Relaxed point defects in CaSc2Pt3 (P4/mmm)

Each is one defect in a periodic cell, named by the atoms that it adds and removes. Nearby atoms may have rearranged, and its site needn't be the most stable one. Unless it was free, the lattice is the bulk crystal's, which may come from another functional.

One Ca vacancy (Ca7Pt24Sc16), relaxed in r2SCAN:
47
Lattice="6.6157 6.6157 0 -6.6157 6.6157 0 0 0 10.3206" pbc="T T T"
Ca 0 2.972 0
Ca -3.308 3.308 0
Ca 3.308 3.308 0
Ca -3.644 6.616 0
Ca 0 6.616 0
Ca 3.644 6.616 0
Ca 0 10.26 0
Pt -1.662 4.954 2.014
Pt 1.662 4.954 2.014
Pt -1.662 8.278 2.014
Pt 1.662 8.278 2.014
Pt -1.743 1.743 2.128
Pt 1.743 1.743 2.128
Pt -4.872 4.872 2.128
Pt 4.872 4.872 2.128
Sc 0 0 3.366
Sc 0 6.616 3.445
Sc 0 3.325 3.508
Sc -3.291 6.616 3.508
Sc 3.291 6.616 3.508
Sc 0 9.907 3.508
Sc -3.308 3.308 3.571
Sc 3.308 3.308 3.571
Pt -1.581 1.581 5.16
Pt 1.581 1.581 5.16
Pt -5.035 5.035 5.16
Pt -1.614 5.002 5.16
Pt 1.614 5.002 5.16
Pt 5.035 5.035 5.16
Pt -1.614 8.229 5.16
Pt 1.614 8.229 5.16
Sc -3.308 3.308 6.75
Sc 3.308 3.308 6.75
Sc 0 3.325 6.812
Sc -3.291 6.616 6.812
Sc 3.291 6.616 6.812
Sc 0 9.907 6.812
Sc 0 6.616 6.876
Sc 0 0 6.955
Pt -1.743 1.743 8.192
Pt 1.743 1.743 8.192
Pt -4.872 4.872 8.192
Pt 4.872 4.872 8.192
Pt -1.662 4.954 8.307
Pt 1.662 4.954 8.307
Pt -1.662 8.278 8.307
Pt 1.662 8.278 8.307
